Relaxed point defects in Sn4B2O11 (P-1)

Each is one defect in a periodic cell, named by the atoms that it adds and removes. Nearby atoms may have rearranged, and its site needn't be the most stable one. Unless it was free, the lattice is the bulk crystal's, which may come from another functional.

B in place of one O atom (B17O87Sn32, charge +2, atomic moments summing to 0.9 μB), loosely relaxed in r2SCAN:
136
Lattice="6.7068 -6.4306 0.0366 -6.7174 -6.4423 -0.0945 0.583 -0.0802 -18.0472" pbc="T T T"
O 2.294 -6.512 -17.656
O 2.332 -9.744 -17.619
O 2.293 -3.295 -17.622
O 0.401 -11.534 -16.928
Sn -1.202 -9.675 -16.533
O 0.187 -8.161 -16.515
O -2.45 -8.057 -16.477
Sn -1.048 -6.518 -16.476
O -2.352 -4.927 -16.462
O 0.226 -4.913 -16.46
Sn -1.054 -3.31 -16.472
O 0.202 -1.664 -16.468
O 4.296 -8.158 -16.405
O 4.373 -4.932 -16.376
Sn 2.232 -8.106 -16.341
Sn 5.527 -6.586 -16.275
Sn 2.264 -4.923 -16.327
Sn -4.318 -4.818 -16.221
Sn 2.235 -1.739 -16.237
O -4.547 -6.504 -15.154
O 2.157 -9.678 -14.999
O 2.252 -6.522 -15.044
O 2.25 -3.338 -15.013
O -1.025 -9.789 -14.477
O -1.047 -6.532 -14.425
O -1.062 -3.303 -14.401
O 5.703 -6.514 -14.293
Sn -1.096 -8.151 -13.172
O -3.136 -8.137 -13.245
O -3.148 -4.922 -13.236
Sn -1.102 -11.354 -13.107
O 3.586 -8.132 -13.119
Sn -1.097 -4.932 -13.133
O 3.593 -4.917 -13.116
Sn -1.093 -1.729 -13.066
O 0.943 -11.345 -13.027
O 0.935 -8.124 -13.012
Sn -4.437 -6.536 -12.958
O 0.942 -4.91 -13.02
O 0.951 -1.697 -13.016
Sn 2.272 -9.727 -12.892
Sn 2.275 -6.522 -12.944
Sn 2.284 -3.315 -12.91
O -1.205 -9.735 -11.795
O -1.225 -6.547 -11.786
O 5.52 -6.541 -11.682
O -1.217 -3.348 -11.746
O -4.2 -6.586 -10.983
O 2.499 -6.573 -10.965
O 2.52 -9.815 -10.924
O 2.52 -3.341 -10.935
B -0.76 -9.624 -10.458
B -0.781 -6.416 -10.451
B -0.767 -3.216 -10.414
O 0.401 -8.942 -10.262
B 5.952 -6.419 -10.346
O 0.379 -5.716 -10.271
O 0.391 -12.161 -10.247
O 0.389 -2.509 -10.247
B 1.702 -9.359 -9.973
B -5.009 -6.145 -10.016
B 1.689 -6.123 -10.008
B 1.703 -2.904 -9.975
O -1.518 -10.13 -9.471
O -1.527 -6.896 -9.44
O -1.521 -3.686 -9.406
O 5.191 -6.904 -9.349
O -4.598 -6.109 -8.688
O 2.113 -6.075 -8.684
O 2.117 -2.853 -8.65
O 2.107 -9.321 -8.646
B -1.119 -10.08 -8.142
B -1.1 -6.839 -8.115
B -1.092 -3.625 -8.085
B 5.608 -6.85 -8.025
O 0.209 -7.261 -7.866
O 0.18 -10.483 -7.839
O 0.214 -4.039 -7.829
O 0.202 -0.84 -7.788
B -5.364 -6.573 -7.68
B 1.36 -6.553 -7.677
B 1.341 -9.792 -7.643
B 1.362 -3.321 -7.637
O -1.955 -9.62 -7.21
O -1.895 -6.369 -7.156
O 4.801 -6.359 -7.083
O -1.894 -3.136 -7.137
O 1.771 -9.659 -6.307
O -4.954 -6.422 -6.339
O 1.8 -6.419 -6.343
O 1.789 -3.179 -6.303
Sn -1.704 -9.625 -5.251
Sn -1.701 -6.427 -5.171
Sn -1.699 -3.221 -5.164
O -0.375 -11.255 -5.064
O -0.358 -8.038 -5.136
Sn 5.018 -6.427 -5.112
O -0.361 -4.828 -5.082
O -3.013 -8.027 -5.014
Sn 1.672 -8.036 -4.984
O -3.01 -4.826 -4.978
Sn 1.676 -4.813 -4.991
O -0.366 -1.605 -5.01
Sn 1.67 -11.261 -4.927
O 3.707 -8.032 -4.911
O 3.724 -4.809 -4.857
Sn 1.675 -1.579 -4.881
O 1.606 -9.642 -3.656
O 1.629 -6.432 -3.712
O 1.655 -3.238 -3.684
O -5.098 -6.417 -3.642
O -1.608 -9.553 -3.169
O -1.648 -6.436 -3.075
O -1.694 -3.248 -3.085
O 5.065 -6.413 -2.987
Sn 4.846 -4.705 -1.955
O -3.717 -8.142 -1.792
Sn -1.67 -8.024 -1.792
Sn -1.708 -4.834 -1.794
Sn -1.647 -1.649 -1.849
Sn 1.612 -6.445 -1.663
O -3.773 -4.813 -1.735
O 0.351 -1.684 -1.721
Sn 1.754 -9.602 -1.613
O 0.383 -8.074 -1.612
O 3.029 -7.967 -1.621
O 2.91 -4.858 -1.643
O 0.334 -4.846 -1.639
Sn 1.622 -3.249 -1.63
Sn -4.944 -6.555 -1.537
O 0.162 -11.121 -1.395
O -1.82 -9.666 -0.523
O -1.762 -6.435 -0.471
O -1.71 -3.202 -0.473
O 5.389 -6.262 -0.361
B -0.146 -11.91 -0.247

B in place of one O atom (B17O87Sn32, charge +4, atomic moments summing to 0.7 μB), loosely relaxed in r2SCAN:
136
Lattice="6.7068 -6.4306 0.0366 -6.7174 -6.4423 -0.0945 0.583 -0.0802 -18.0472" pbc="T T T"
O 2.278 -9.757 -17.629
O 2.27 -6.513 -17.637
O 2.27 -3.31 -17.6
O 0.345 -11.554 -16.891
Sn -1.267 -9.677 -16.519
O 0.13 -8.181 -16.524
O -2.502 -8.061 -16.526
Sn -1.084 -6.525 -16.462
O -2.383 -4.931 -16.488
Sn -1.078 -3.317 -16.455
O 0.166 -1.648 -16.492
O 4.248 -8.19 -16.409
O 0.189 -4.92 -16.449
Sn 2.175 -8.11 -16.334
Sn 2.221 -4.938 -16.293
O 4.328 -4.929 -16.348
Sn 5.442 -6.611 -16.239
Sn -4.341 -4.803 -16.217
Sn 2.19 -1.776 -16.206
O -4.566 -6.509 -15.21
O 2.113 -9.677 -15.011
O 2.224 -6.537 -15.037
O 2.213 -3.354 -14.995
O -1.06 -9.779 -14.483
O -1.078 -6.534 -14.425
O -1.078 -3.304 -14.399
O 5.676 -6.521 -14.285
O -3.16 -8.131 -13.273
O -3.171 -4.923 -13.281
Sn -1.121 -8.14 -13.151
Sn -1.129 -11.351 -13.108
O 0.92 -11.348 -13.078
O 3.563 -8.135 -13.132
Sn -1.119 -4.934 -13.118
O 3.567 -4.917 -13.124
O 0.914 -8.124 -13.03
Sn -4.458 -6.531 -12.971
O 0.924 -4.91 -13.022
Sn -1.116 -1.732 -13.046
O 0.935 -1.69 -13.044
Sn 2.248 -9.728 -12.898
Sn 2.256 -6.523 -12.917
Sn 2.264 -3.312 -12.887
O -1.217 -9.734 -11.808
O -1.232 -6.539 -11.778
O 5.501 -6.535 -11.699
O -1.232 -3.35 -11.745
O -4.207 -6.572 -11.016
O 2.503 -9.831 -10.941
O 2.498 -6.58 -10.945
O 2.523 -3.327 -10.927
B -0.762 -9.613 -10.469
B -0.773 -6.405 -10.44
B 5.943 -6.398 -10.365
B -0.772 -3.211 -10.409
O 0.38 -12.132 -10.29
O 0.395 -8.92 -10.288
O 0.384 -5.699 -10.271
O 0.384 -2.499 -10.263
B -5.018 -6.11 -10.06
B 1.697 -9.335 -9.997
B 1.692 -6.107 -9.991
B 1.694 -2.892 -9.975
O -1.515 -10.116 -9.478
O -1.509 -6.887 -9.423
O 5.185 -6.879 -9.367
O -1.52 -3.676 -9.398
O 2.112 -9.269 -8.675
O -4.601 -6.068 -8.737
O 2.119 -6.038 -8.667
O 2.103 -2.852 -8.649
B -1.12 -10.067 -8.152
B -1.082 -6.825 -8.099
B -1.102 -3.625 -8.076
B 5.603 -6.825 -8.048
O 0.189 -10.429 -7.831
O 0.228 -7.234 -7.829
O 0.202 -4.042 -7.797
O 0.2 -0.802 -7.803
B 1.355 -9.739 -7.672
B -5.352 -6.552 -7.736
B 1.383 -6.528 -7.654
B 1.37 -3.358 -7.645
O -1.976 -9.652 -7.212
O -1.889 -6.371 -7.137
O 4.788 -6.347 -7.099
O -1.907 -3.148 -7.123
O -4.901 -6.428 -6.401
O 1.816 -9.624 -6.333
O 1.843 -6.406 -6.314
O 1.843 -3.242 -6.309
Sn -1.65 -9.636 -5.272
Sn 5.062 -6.451 -5.151
Sn -1.661 -6.438 -5.165
Sn -1.659 -3.238 -5.16
O -0.335 -11.27 -5.078
O -0.316 -8.048 -5.119
Sn 1.716 -11.244 -5.035
O -2.966 -8.051 -4.997
Sn 1.718 -8.033 -4.975
O -0.324 -4.84 -5.032
O -0.32 -1.623 -5.042
Sn 1.728 -1.619 -5
O 3.753 -8.042 -4.871
O -2.972 -4.833 -4.938
Sn 1.716 -4.821 -4.944
O 3.784 -4.819 -4.727
O -5.072 -6.434 -3.794
O 1.644 -9.68 -3.656
O 1.661 -6.445 -3.673
O 1.663 -3.195 -3.66
O -1.51 -9.544 -3.157
O -1.628 -3.243 -3.055
O -1.655 -6.458 -3.047
O 5.161 -6.46 -2.988
Sn 4.792 -4.739 -2.094
Sn -1.618 -8.045 -1.754
Sn -4.884 -6.524 -1.83
Sn -1.666 -4.846 -1.784
Sn -1.628 -1.655 -1.816
O -3.686 -8.138 -1.704
O -3.753 -4.846 -1.672
Sn 1.789 -9.599 -1.62
O 0.418 -8.088 -1.598
O 3.053 -7.967 -1.598
Sn 1.621 -6.443 -1.633
O 0.355 -4.835 -1.627
O 2.903 -4.838 -1.626
Sn 1.611 -3.226 -1.605
O 0.399 -1.556 -1.541
O 0.31 -11.401 -1.306
O -1.698 -9.769 -0.533
O -1.711 -6.445 -0.455
O -1.693 -3.21 -0.459
O 5.23 -6.211 -0.315
B -0.411 -11.792 -0.187

B in place of one Sn atom (B17O88Sn31, charge -1), loosely relaxed in r2SCAN:
136
Lattice="6.7068 -6.4306 0.0366 -6.7174 -6.4423 -0.0945 0.583 -0.0802 -18.0472" pbc="T T T"
O 2.206 -9.712 -17.677
O -4.503 -6.544 -17.73
O 2.269 -6.521 -17.655
O 2.273 -3.297 -17.645
Sn -1.132 -6.494 -16.455
O -2.464 -4.914 -16.541
O 0.182 -4.914 -16.478
O 0.152 -11.352 -16.418
Sn -1.139 -9.728 -16.422
Sn -4.482 -8.145 -16.4
O -2.42 -8.101 -16.421
O 0.159 -8.092 -16.354
Sn -4.514 -4.918 -16.436
Sn -1.129 -3.336 -16.438
O 4.293 -8.16 -16.35
Sn 2.23 -8.123 -16.326
Sn 5.581 -6.535 -16.34
Sn 2.238 -4.911 -16.314
O 4.299 -4.913 -16.341
O 0.166 -1.741 -16.327
O 2.198 -9.762 -15.083
O -4.515 -6.518 -15.137
O 2.224 -6.523 -15.068
O 2.239 -3.305 -15.055
O -1.09 -9.689 -14.374
O -1.341 -6.184 -14.369
O 5.631 -6.596 -14.29
O -1.339 -3.67 -14.35
B -1.878 -4.927 -13.954
O -3.193 -8.156 -13.252
O -3.092 -4.933 -13.3
O 3.509 -8.122 -13.198
Sn -1.11 -11.367 -13.139
O 0.946 -11.357 -13.085
O 0.874 -8.101 -13.117
Sn -1.169 -8.028 -13.083
Sn -4.493 -6.582 -13.061
O 3.623 -4.928 -13.102
O 0.876 -1.749 -13.077
Sn 2.228 -9.708 -13.004
O 0.981 -4.911 -13.039
Sn -1.173 -1.831 -13.044
Sn 2.204 -6.472 -12.949
Sn 2.225 -3.372 -12.935
O -1.18 -9.76 -11.774
O -1.294 -6.705 -11.667
O 5.527 -6.54 -11.691
O -1.428 -3.148 -11.619
O -4.27 -6.562 -11.087
O 2.407 -9.866 -11.029
O 2.469 -6.682 -10.965
O 2.523 -3.296 -10.949
B -0.78 -9.6 -10.451
B -0.814 -6.462 -10.434
B 5.933 -6.39 -10.37
B -0.839 -3.123 -10.408
O 0.36 -12.102 -10.252
O 0.373 -8.891 -10.226
O 0.371 -5.782 -10.229
O 0.385 -2.49 -10.243
B -5.037 -6.106 -10.1
B 1.673 -9.348 -10.045
B 1.665 -6.195 -10.017
B 1.685 -2.899 -9.999
O -1.531 -10.056 -9.42
O 5.188 -6.851 -9.34
O -1.557 -6.828 -9.338
O -1.51 -3.639 -9.336
O -4.574 -6.092 -8.78
O 2.149 -9.317 -8.729
O 2.135 -6.119 -8.69
O 2.123 -2.86 -8.664
B -1.081 -10.021 -8.108
B -1.091 -6.798 -8.057
B 5.634 -6.816 -8.027
B -1.06 -3.622 -8.047
O 0.229 -10.451 -7.871
O 0.216 -7.248 -7.803
B -5.315 -6.558 -7.757
O 0.246 -4.064 -7.79
O 0.238 -0.808 -7.825
B 1.397 -9.761 -7.705
B 1.383 -6.554 -7.668
B 1.396 -3.345 -7.649
O -1.86 -9.575 -7.124
O -1.863 -6.332 -7.068
O -1.838 -3.144 -7.068
O 4.853 -6.363 -7.047
O 1.844 -9.626 -6.374
O -4.865 -6.422 -6.426
O 1.846 -6.411 -6.337
O 1.854 -3.198 -6.32
O -0.3 -11.264 -5.103
Sn -1.642 -9.653 -5.141
O -0.301 -8.051 -5.059
Sn -1.635 -6.432 -5.107
Sn 5.072 -6.424 -5.063
Sn -1.633 -3.216 -5.101
Sn 1.739 -11.246 -5.015
O -2.944 -8.042 -4.978
Sn 1.739 -8.026 -4.986
O -2.946 -4.818 -4.955
O -0.295 -4.826 -5.032
Sn 1.742 -4.812 -4.963
O -0.293 -1.602 -5.042
Sn 1.747 -1.593 -4.959
O 3.769 -8.03 -4.916
O 3.772 -4.814 -4.909
O -5.014 -6.426 -3.788
O 1.695 -9.646 -3.737
O 1.706 -6.426 -3.708
O 1.707 -3.205 -3.696
O -1.616 -9.661 -3.053
O -1.62 -6.432 -3.042
O 5.1 -6.42 -2.974
O -1.615 -3.212 -3.032
Sn -1.656 -8.051 -1.762
O -3.711 -8.047 -1.754
O 0.398 -11.261 -1.704
Sn 1.695 -9.647 -1.671
O 0.398 -8.041 -1.706
O 3.001 -8.043 -1.688
Sn 5.056 -8.037 -1.695
Sn -5.014 -6.444 -1.724
O -3.714 -4.83 -1.726
Sn -1.653 -4.824 -1.746
O 0.403 -4.824 -1.683
O 3.006 -4.824 -1.664
Sn 5.058 -4.823 -1.656
O 0.404 -1.607 -1.678
Sn 1.701 -6.433 -1.643
Sn 1.703 -3.215 -1.631
O -1.675 -6.446 -0.453
O -1.677 -9.65 -0.434
O 5.039 -6.446 -0.354
O -1.673 -3.216 -0.437

Sn in place of one O atom (B16O87Sn33, charge +2), loosely relaxed in r2SCAN:
136
Lattice="6.7068 -6.4306 0.0366 -6.7174 -6.4423 -0.0945 0.583 -0.0802 -18.0472" pbc="T T T"
O 2.269 -9.717 -17.684
O -4.443 -6.526 -17.735
O 2.272 -6.508 -17.66
O 2.274 -3.297 -17.643
O 0.188 -11.345 -16.471
Sn -1.119 -9.741 -16.514
Sn -1.111 -6.529 -16.475
Sn -4.462 -4.911 -16.457
Sn -1.107 -3.297 -16.469
Sn -4.468 -8.137 -16.432
O -2.417 -8.14 -16.437
O 0.191 -8.143 -16.434
Sn 2.245 -8.118 -16.364
O 4.298 -8.114 -16.368
Sn 5.598 -6.508 -16.436
O -2.407 -4.912 -16.419
O 0.182 -4.913 -16.438
O 4.295 -4.906 -16.353
O 0.196 -1.678 -16.409
Sn 2.234 -4.908 -16.338
O 2.258 -9.767 -15.074
O -4.443 -6.499 -15.126
O 2.172 -6.526 -15.048
O 2.177 -3.297 -15.034
O -1.098 -9.765 -14.434
O -1.125 -6.554 -14.409
O 5.633 -6.502 -14.358
O -1.108 -3.29 -14.403
Sn -1.193 -11.362 -13.201
Sn -1.161 -8.17 -13.189
Sn -1.16 -1.685 -13.181
O -3.199 -8.16 -13.137
O 3.511 -8.133 -13.115
Sn -4.483 -6.549 -13.087
Sn -1.336 -4.926 -13.143
O 3.485 -4.921 -13.139
O 0.929 -11.349 -13.036
Sn 2.219 -9.721 -13.029
O 0.884 -8.17 -13.011
Sn 2.167 -6.511 -12.98
O 0.784 -4.916 -12.979
Sn 2.164 -3.332 -12.967
O 0.895 -1.651 -12.997
O -1.238 -9.796 -11.802
O -1.19 -6.677 -11.733
O 5.325 -6.518 -11.743
O -1.117 -3.128 -11.69
O 2.509 -9.914 -10.987
O 2.412 -6.626 -10.989
O -4.286 -6.445 -11.04
O 2.507 -3.446 -10.977
B -0.818 -9.682 -10.482
B -0.708 -6.575 -10.455
B -0.571 -2.891 -10.458
B 5.711 -6.386 -10.42
O 0.194 -12.173 -10.347
O 0.383 -9.022 -10.284
B -5.269 -6.225 -10.156
O 0.339 -5.758 -10.163
O 0.604 -2.234 -10.249
B 1.659 -9.442 -10.058
B 1.681 -6.14 -9.999
B 1.851 -2.843 -10.001
O -1.579 -10.112 -9.458
O -1.454 -7.104 -9.415
O 4.998 -6.841 -9.378
O -1.298 -3.263 -9.359
Sn -2.946 -4.94 -9.193
O -4.831 -6.231 -8.806
O 2.133 -9.506 -8.729
O 2.148 -6.075 -8.685
O 2.307 -2.792 -8.681
B -1.154 -10.056 -8.134
B -0.964 -7.001 -8.094
B 5.427 -6.803 -8.051
B -0.855 -3.399 -8.028
O 0.156 -10.511 -7.91
O 0.341 -7.412 -7.887
O 0.39 -3.923 -7.856
O 0.012 -0.874 -7.829
B 1.286 -9.806 -7.666
B -5.558 -6.638 -7.707
B 1.437 -6.586 -7.664
B 1.582 -3.271 -7.653
O -1.886 -9.521 -7.169
O -1.751 -6.379 -7.207
O 4.696 -6.302 -7.073
O -1.809 -3.216 -7.124
O -5.005 -6.442 -6.461
O 1.759 -9.635 -6.385
O 1.798 -6.403 -6.34
O 1.951 -3.159 -6.321
O -0.351 -11.253 -5.171
Sn -1.692 -9.631 -5.167
O -0.333 -8.031 -5.139
Sn -1.649 -6.416 -5.142
Sn 5.025 -6.42 -5.084
O -2.993 -4.831 -5.115
O -0.322 -4.81 -5.132
Sn -1.67 -3.216 -5.103
O -0.333 -1.609 -5.114
Sn 1.675 -11.241 -4.991
O -2.972 -7.989 -5.047
Sn 1.697 -8.012 -4.964
O 3.727 -8.046 -4.997
Sn 1.718 -4.794 -4.961
O 3.741 -4.8 -4.925
Sn 1.713 -1.585 -4.929
O 1.672 -9.64 -3.753
O -5.049 -6.415 -3.802
O 1.664 -6.408 -3.725
O 1.655 -3.197 -3.707
O -1.627 -9.635 -3.108
O -1.631 -6.408 -3.082
O -1.644 -3.221 -3.061
O 5.086 -6.432 -3.027
O -3.725 -8.038 -1.8
Sn -1.667 -8.035 -1.801
O -3.726 -4.821 -1.767
O 0.388 -11.253 -1.732
Sn 1.685 -9.639 -1.68
O 0.388 -8.033 -1.719
O 2.988 -8.033 -1.73
Sn 5.045 -8.033 -1.725
Sn -5.025 -6.434 -1.728
Sn 1.688 -6.424 -1.652
Sn -1.665 -4.824 -1.75
O 0.389 -4.814 -1.683
O 2.99 -4.814 -1.711
Sn 5.047 -4.815 -1.734
O 0.392 -1.6 -1.686
Sn 1.692 -3.206 -1.633
O -1.697 -9.656 -0.507
O -1.696 -6.445 -0.471
O -1.693 -3.209 -0.458
O 5.018 -6.423 -0.424

Sn in place of one O atom (B16O87Sn33, charge +4), loosely relaxed in r2SCAN:
136
Lattice="6.7068 -6.4306 0.0366 -6.7174 -6.4423 -0.0945 0.583 -0.0802 -18.0472" pbc="T T T"
O 2.264 -9.724 -17.67
O -4.427 -6.517 -17.73
O 2.277 -6.502 -17.641
O 2.282 -3.298 -17.63
Sn -1.111 -9.743 -16.515
Sn -4.476 -8.137 -16.459
Sn -1.126 -6.517 -16.498
Sn -4.473 -4.906 -16.454
Sn -1.109 -3.295 -16.474
O 0.178 -11.359 -16.432
O -2.416 -8.141 -16.362
O 0.176 -8.126 -16.402
Sn 2.232 -8.132 -16.384
Sn 5.591 -6.518 -16.434
O -2.417 -4.898 -16.35
O 0.178 -4.911 -16.382
O 0.185 -1.685 -16.392
O 4.288 -8.127 -16.294
Sn 2.236 -4.896 -16.348
O 4.298 -4.905 -16.26
O -4.506 -6.52 -15.15
O 2.192 -6.534 -15.067
O 2.159 -9.753 -15.029
O 2.158 -3.285 -14.999
O -0.986 -9.775 -14.407
O -1.105 -6.525 -14.391
O -1.043 -3.288 -14.362
O 5.639 -6.548 -14.3
Sn -1.185 -11.378 -13.218
O -3.12 -8.18 -13.159
Sn -1.088 -8.16 -13.214
Sn -4.329 -6.565 -13.177
Sn -1.109 -4.914 -13.18
Sn 2.265 -6.519 -13.075
O -3.158 -4.901 -13.085
O 3.517 -4.908 -13.1
Sn -1.106 -1.71 -13.105
Sn 2.216 -9.748 -13.002
O 3.533 -8.154 -12.976
O 0.934 -8.091 -12.895
O 0.918 -4.953 -12.901
Sn 2.218 -3.301 -12.95
O 0.907 -11.486 -12.814
O 0.95 -1.599 -12.824
O -1.239 -9.786 -11.814
O -1.224 -6.566 -11.778
O -1.234 -3.328 -11.756
O 5.223 -6.506 -11.627
O 2.091 -9.851 -10.932
O -3.847 -6.538 -10.919
O 2.453 -3.361 -10.948
O 2.935 -6.447 -10.789
B -0.943 -9.632 -10.477
B 4.356 -6.606 -10.518
B -0.697 -6.514 -10.528
Sn 0.867 -12.05 -10.393
O 0.589 -6.109 -10.366
B -0.795 -3.228 -10.429
O 0.084 -8.731 -10.177
O 0.341 -2.511 -10.205
B 1.415 -9.156 -9.985
B 1.656 -2.902 -9.979
B 1.882 -6.161 -9.884
B -3.269 -6.502 -9.701
O -1.557 -10.303 -9.479
O -1.763 -6.654 -9.463
O -1.52 -3.792 -9.436
O 4.87 -6.931 -9.335
O 1.969 -8.982 -8.725
O 2.124 -2.781 -8.667
O -4.096 -6.251 -8.634
O 2.177 -6.007 -8.585
O 0.338 -0.468 -8.344
B -1.04 -10.142 -8.155
B 5.611 -6.748 -8.151
O 0.329 -10.533 -8.079
B -1.052 -3.654 -8.102
O 0.108 -7.02 -8.002
B -1.197 -6.684 -8.025
O 0.274 -4.079 -7.932
B -5.189 -6.566 -7.8
B 1.356 -9.66 -7.706
B 1.395 -3.327 -7.652
B 1.29 -6.432 -7.624
O -1.738 -9.582 -7.2
O -1.82 -3.139 -7.164
O -2 -6.314 -7.089
O 5.021 -6.325 -7.073
O -5.047 -6.445 -6.46
O 1.73 -9.581 -6.398
O 1.689 -6.384 -6.322
O 1.781 -3.182 -6.336
Sn -1.694 -9.616 -5.166
O -0.364 -8 -5.153
O -0.356 -11.222 -5.147
O -3.008 -8.016 -5.071
Sn -1.705 -6.397 -5.082
Sn 5.036 -6.396 -5.068
O -0.37 -4.797 -5.117
Sn -1.699 -3.177 -5.141
O -0.346 -1.586 -5.136
Sn 1.662 -11.218 -5.001
O 3.707 -7.99 -5.027
O -3.024 -4.783 -5.049
O 3.718 -4.79 -5.011
Sn 1.674 -7.995 -4.948
Sn 1.676 -4.785 -4.931
Sn 1.681 -1.585 -4.929
O 1.641 -9.62 -3.752
O -5.061 -6.406 -3.813
O 1.65 -6.397 -3.705
O 1.649 -3.188 -3.698
O -1.65 -9.63 -3.098
O -1.655 -6.412 -3.052
O -1.651 -3.196 -3.07
O 5.073 -6.412 -3.017
O -3.735 -8.032 -1.773
Sn -1.679 -8.037 -1.785
O -3.736 -4.81 -1.758
Sn -1.675 -4.804 -1.769
O 0.377 -11.245 -1.708
Sn 1.674 -9.632 -1.686
O 0.376 -8.026 -1.68
O 2.974 -8.027 -1.705
Sn 5.033 -8.026 -1.733
Sn -5.033 -6.425 -1.737
O 0.38 -4.805 -1.659
O 2.978 -4.804 -1.689
Sn 5.037 -4.809 -1.727
O 0.382 -1.59 -1.66
Sn 1.679 -6.415 -1.641
Sn 1.68 -3.196 -1.636
O -1.711 -9.654 -0.485
O -1.714 -6.427 -0.464
O 4.993 -6.421 -0.408
O -1.707 -3.205 -0.45

Sn in place of one O atom (B16O87Sn33, charge +6), loosely relaxed in r2SCAN:
136
Lattice="6.7068 -6.4306 0.0366 -6.7174 -6.4423 -0.0945 0.583 -0.0802 -18.0472" pbc="T T T"
O -4.442 -6.557 -17.71
O 2.243 -9.744 -17.646
O 2.248 -6.521 -17.624
O 2.258 -3.32 -17.619
Sn -1.133 -9.766 -16.509
Sn -1.151 -6.536 -16.512
Sn -4.5 -4.938 -16.46
Sn -1.138 -3.308 -16.482
O 0.154 -11.378 -16.41
Sn 2.201 -8.149 -16.38
Sn 5.565 -6.532 -16.43
O -2.439 -8.166 -16.305
O 0.147 -8.148 -16.343
O 4.256 -8.137 -16.262
O -2.448 -4.919 -16.325
O 0.145 -4.927 -16.341
Sn 2.204 -4.914 -16.338
O 0.154 -1.698 -16.344
Sn 2.212 -1.729 -16.345
O 4.273 -4.921 -16.214
O -4.57 -6.523 -15.11
O 2.111 -9.792 -14.993
O 2.158 -6.566 -15.035
O 2.13 -3.311 -14.973
O -1.162 -6.533 -14.386
O -1.134 -3.295 -14.357
O -0.954 -9.827 -14.344
O 5.63 -6.548 -14.245
Sn -1.133 -8.162 -13.232
Sn -4.383 -6.626 -13.156
Sn -1.167 -4.918 -13.194
O -3.159 -8.21 -13.095
Sn 2.192 -6.53 -13.057
Sn 5.441 -4.963 -13.06
Sn -1.13 -1.729 -13.092
Sn 2.22 -9.729 -13.004
O -3.263 -4.92 -13.005
O 3.453 -4.929 -13.043
O 3.499 -8.149 -12.869
O 0.856 -4.97 -12.897
Sn 2.157 -3.329 -12.931
O 0.899 -8.147 -12.785
O 0.907 -1.643 -12.804
O 0.799 -11.616 -12.428
O -1.283 -9.736 -11.772
O -1.286 -6.547 -11.788
O -1.294 -3.347 -11.754
O 5.231 -6.475 -11.537
O -3.97 -6.48 -10.866
O 2.363 -3.362 -10.911
O 2.877 -6.431 -10.795
O 1.898 -9.999 -10.725
B -0.848 -9.669 -10.505
B 4.285 -6.612 -10.512
B -0.743 -6.451 -10.55
O 0.543 -6.072 -10.384
B -0.862 -3.232 -10.427
Sn 0.997 -11.843 -10.339
O 0.246 -2.475 -10.197
O 0.024 -8.681 -10.07
B 1.568 -2.84 -9.97
B 1.835 -6.082 -9.892
B 1.345 -9.071 -9.836
B -3.247 -6.401 -9.689
O -1.022 -10.744 -9.628
O -1.799 -6.602 -9.484
O -1.578 -3.814 -9.437
O 4.719 -7.007 -9.309
O 2.007 -8.747 -8.677
O 2.043 -2.628 -8.665
O 0.394 -0.186 -8.705
O -4.048 -5.994 -8.65
O 2.139 -5.883 -8.603
B 5.595 -6.73 -8.29
O 0.726 -10.613 -8.164
B -0.681 -10.363 -8.197
B -1.099 -3.653 -8.102
O 0.098 -6.937 -8.018
B -1.208 -6.661 -8.013
B -5.153 -6.436 -7.894
O 0.243 -4.009 -7.948
B 1.596 -9.593 -7.674
B 1.366 -3.273 -7.658
B 1.292 -6.377 -7.631
O -1.463 -9.786 -7.356
O -1.889 -3.196 -7.156
O -2.048 -6.385 -7.087
O 5.305 -6.414 -7.086
O -5.142 -6.52 -6.577
O 1.835 -9.564 -6.366
O 1.813 -3.212 -6.361
O 1.721 -6.4 -6.342
O -0.302 -11.249 -5.179
Sn -1.643 -9.658 -5.216
O -2.97 -8.075 -5.161
O -0.33 -8.039 -5.212
O -0.344 -4.838 -5.153
Sn -1.678 -6.438 -5.081
Sn 5.091 -6.437 -5.062
O -3.008 -4.831 -5.062
O 3.776 -4.824 -5.123
Sn -1.678 -3.219 -5.13
O -0.318 -1.641 -5.128
Sn 1.698 -11.239 -4.958
O 3.747 -7.999 -5.044
Sn 1.714 -4.805 -4.952
Sn 1.713 -1.629 -4.963
Sn 1.713 -7.995 -4.926
O -5.026 -6.46 -3.842
O 1.661 -9.628 -3.743
O 1.678 -6.4 -3.709
O 1.694 -3.22 -3.716
O -1.644 -9.659 -3.129
O -1.652 -6.448 -3.063
O -1.66 -3.225 -3.068
O 5.08 -6.431 -3.019
O -3.737 -8.062 -1.77
Sn -1.677 -8.072 -1.797
O -3.74 -4.842 -1.755
Sn -1.677 -4.831 -1.77
O 0.382 -11.275 -1.718
Sn 1.674 -9.657 -1.674
O 0.38 -8.047 -1.683
O 2.97 -8.046 -1.691
Sn 5.032 -8.049 -1.73
Sn -5.033 -6.457 -1.735
O 0.375 -4.829 -1.664
O 2.98 -4.828 -1.675
Sn 5.038 -4.825 -1.727
O 0.385 -1.618 -1.667
Sn 1.679 -6.43 -1.634
Sn 1.68 -3.228 -1.642
O -1.71 -9.675 -0.481
O -1.72 -6.459 -0.469
O 4.99 -6.44 -0.403
O -1.718 -3.228 -0.449
